Relaxed crystal structures

Sr2CuO2Br (R-3m), relaxed in r2SCANh:
{"group": "R-3m", "cell": {"a": 4.032, "c": 28.366}, "sites": [["Sr", "6c", 0, 0, 0.2473], ["Cu", "3a", 0, 0, 0], ["O", "6c", 0, 0, 0.0632], ["Br", "3b", 0, 0, 0.5]]}

TlBi2O4Br (P4/mmm), relaxed in r2SCANh:
{"group": "P4/mmm", "cell": {"a": 3.863, "c": 9.286}, "sites": [["Tl", "1a", 0, 0, 0], ["Bi", "2h", 0.5, 0.5, 0.267], ["O", "4i", 0, 0.5, 0.1493], ["Br", "1b", 0, 0, 0.5]]}

PbBi2O4Br2 (I4/mmm), relaxed in r2SCANh:
{"group": "I4/mmm", "cell": {"a": 3.825, "c": 22.955}, "sites": [["Pb", "2a", 0, 0, 0], ["Bi", "4e", 0, 0, 0.3874], ["O", "8g", 0, 0.5, 0.057], ["Br", "4e", 0, 0, 0.1841]]}

Ba4BiO2Br (P4mm), relaxed in r2SCANh:
{"group": "P4mm", "cell": {"a": 5.101, "c": 9.967}, "sites": [["Ba", "2c", 0.5, 0, 0], ["Ba", "1a", 0, 0, 0.3161], ["Ba", "1b", 0.5, 0.5, 0.6468], ["O", "1a", 0, 0, 0.0622], ["O", "1b", 0.5, 0.5, 0.8855], ["Bi", "1b", 0.5, 0.5, 0.2921], ["Br", "1a", 0, 0, 0.6868]]}

Ac4BiO4Br (Cmmm), relaxed in r2SCANh:
{"group": "Cmmm", "cell": {"a": 6.005, "b": 13.688, "c": 6.027}, "sites": [["Ac", "4i", 0, 0.3395, 0], ["Ac", "4j", 0, 0.1561, 0.5], ["Bi", "2a", 0, 0, 0], ["Br", "2c", 0.5, 0, 0.5], ["O", "8m", 0.25, 0.25, 0.2558]]}

Ac4BiO4Br (C2/m), relaxed in r2SCANh:
{"group": "C2/m", "cell": {"a": 14.422, "b": 4.271, "c": 8.532, "beta": 108.92}, "sites": [["Ac", "4i", 0.6635, 0, 0.3163], ["Ac", "4i", 0.6535, 0, 0.8345], ["Bi", "2a", 0, 0, 0], ["Br", "2c", 0, 0, 0.5], ["O", "4i", 0.2595, 0, 0.3779], ["O", "4i", 0.2435, 0, 0.874]]}

Ac4BiO4Br (C2/m), relaxed in r2SCANh:
{"group": "C2/m", "cell": {"a": 17.207, "b": 4.307, "c": 7.407, "beta": 115.3}, "sites": [["Ac", "4i", 0.15, 0, 0.4791], ["Ac", "4i", 0.6492, 0, 0.9885], ["Bi", "2a", 0, 0, 0], ["Br", "2d", 0, 0.5, 0.5], ["O", "4i", 0.308, 0, 0.6286], ["O", "4i", 0.8094, 0, 0.1533]]}

Bi2CuO2Br3 (Imm2), relaxed in r2SCANh:
{"group": "Imm2", "cell": {"a": 4.001, "b": 3.912, "c": 22.007}, "sites": [["Bi", "2a", 0, 0, 0.5532], ["Bi", "2a", 0, 0, 0.9417], ["O", "2b", 0, 0.5, 0.0011], ["O", "2b", 0, 0.5, 0.4998], ["Br", "2a", 0, 0, 0.1314], ["Br", "2a", 0, 0, 0.7642], ["Br", "2a", 0, 0, 0.3776], ["Cu", "2b", 0, 0.5, 0.2114]]}

AgBi2O2Br3 (Imm2), relaxed in r2SCANh:
{"group": "Imm2", "cell": {"a": 4.033, "b": 3.914, "c": 23.136}, "sites": [["Bi", "2a", 0, 0, 0.5532], ["Bi", "2a", 0, 0, 0.9475], ["O", "2b", 0, 0.5, 0.0051], ["O", "2b", 0, 0.5, 0.5037], ["Br", "2a", 0, 0, 0.1296], ["Br", "2a", 0, 0, 0.7881], ["Br", "2a", 0, 0, 0.3895], ["Ag", "2b", 0, 0.5, 0.2196]]}

AgBi2O2Br3 (I4/mmm), relaxed in r2SCANh:
{"group": "I4/mmm", "cell": {"a": 3.932, "c": 23.547}, "sites": [["Ag", "2a", 0, 0, 0], ["Bi", "4e", 0, 0, 0.3024], ["O", "4d", 0, 0.5, 0.25], ["Br", "2b", 0, 0, 0.5], ["Br", "4e", 0, 0, 0.1312]]}

Tl3Bi2O4Br3 (P4/mmm), relaxed in r2SCANh:
{"group": "P4/mmm", "cell": {"a": 3.884, "c": 17.421}, "sites": [["Tl", "1a", 0, 0, 0], ["Tl", "2h", 0.5, 0.5, 0.3826], ["Bi", "2h", 0.5, 0.5, 0.1416], ["O", "4i", 0, 0.5, 0.0794], ["Br", "2g", 0, 0, 0.2658], ["Br", "1b", 0, 0, 0.5]]}

LiBi2O2Br3 (I4/mmm), relaxed in r2SCANh:
{"group": "I4/mmm", "cell": {"a": 3.906, "c": 22.629}, "sites": [["Li", "2a", 0, 0, 0], ["Bi", "4e", 0, 0, 0.305], ["O", "4d", 0, 0.5, 0.25], ["Br", "2b", 0, 0, 0.5], ["Br", "4e", 0, 0, 0.1262]]}

Bi3CuO4Br2 (Amm2), relaxed in r2SCANh:
{"group": "Amm2", "cell": {"a": 5.525, "b": 5.533, "c": 12.55}, "sites": [["Bi", "2a", 0, 0, 0], ["Bi", "2a", 0, 0, 0.3192], ["Bi", "2b", 0.5, 0, 0.5034], ["Cu", "2b", 0.5, 0, 0.8552], ["O", "8f", 0.2445, 0.2436, 0.4121], ["Br", "2a", 0, 0, 0.6633], ["Br", "2b", 0.5, 0, 0.1527]]}

AgBi3O4Br2 (Amm2), relaxed in r2SCANh:
{"group": "Amm2", "cell": {"a": 5.532, "b": 5.547, "c": 12.661}, "sites": [["Ag", "2a", 0, 0, 0], ["Bi", "2a", 0, 0, 0.2976], ["Bi", "2b", 0.5, 0, 0.4745], ["Bi", "2b", 0.5, 0, 0.7989], ["O", "8f", 0.2587, 0.2406, 0.3827], ["Br", "2a", 0, 0, 0.6365], ["Br", "2b", 0.5, 0, 0.1264]]}

TlBi2O4Br (Amm2), relaxed in r2SCANh:
{"group": "Amm2", "cell": {"a": 3.881, "b": 4.047, "c": 18.867}, "sites": [["Tl", "2a", 0, 0, 0], ["Bi", "2a", 0, 0, 0.2612], ["Bi", "2b", 0.5, 0, 0.6243], ["Br", "2b", 0.5, 0, 0.8846], ["O", "2a", 0, 0, 0.5421], ["O", "2a", 0, 0, 0.7078], ["O", "2b", 0.5, 0, 0.0596], ["O", "2b", 0.5, 0, 0.2081]]}

TlBi2O4Br (Amm2), relaxed in r2SCANh:
{"group": "Amm2", "cell": {"a": 3.876, "b": 3.875, "c": 19.483}, "sites": [["Tl", "2a", 0, 0, 0], ["Bi", "2b", 0.5, 0, 0.626], ["Bi", "2b", 0.5, 0, 0.3718], ["O", "2b", 0.5, 0, 0.0681], ["O", "2b", 0.5, 0, 0.9255], ["O", "2a", 0, 0, 0.5688], ["O", "2a", 0, 0, 0.4269], ["Br", "2a", 0, 0, 0.2292]]}

Ac4BiO4Br (P4/mmm), relaxed in r2SCANh:
{"group": "P4/mmm", "cell": {"a": 4.293, "c": 13.531}, "sites": [["Bi", "1a", 0, 0, 0], ["Ac", "2h", 0.5, 0.5, 0.1476], ["O", "4i", 0, 0.5, 0.2543], ["Ac", "2g", 0, 0, 0.3308], ["Br", "1d", 0.5, 0.5, 0.5]]}

Ac4BiO4Br (Cm), relaxed in r2SCANh:
{"group": "Cm", "cell": {"a": 8.629, "b": 8.681, "c": 7.338, "beta": 106.56}, "sites": [["Ac", "4b", 0.294, 0.2515, 0.176], ["Ac", "2a", 0.9645, 0, 0.8354], ["Ac", "2a", 0.4548, 0, 0.8207], ["O", "2a", 0.2558, 0, -0.0001], ["O", "2a", 0.7449, 0, -0.0106], ["O", "4b", -0.0023, 0.2534, -0.0146], ["Bi", "2a", 0.1088, 0, 0.4455], ["Br", "2a", 0.6067, 0, 0.425]]}
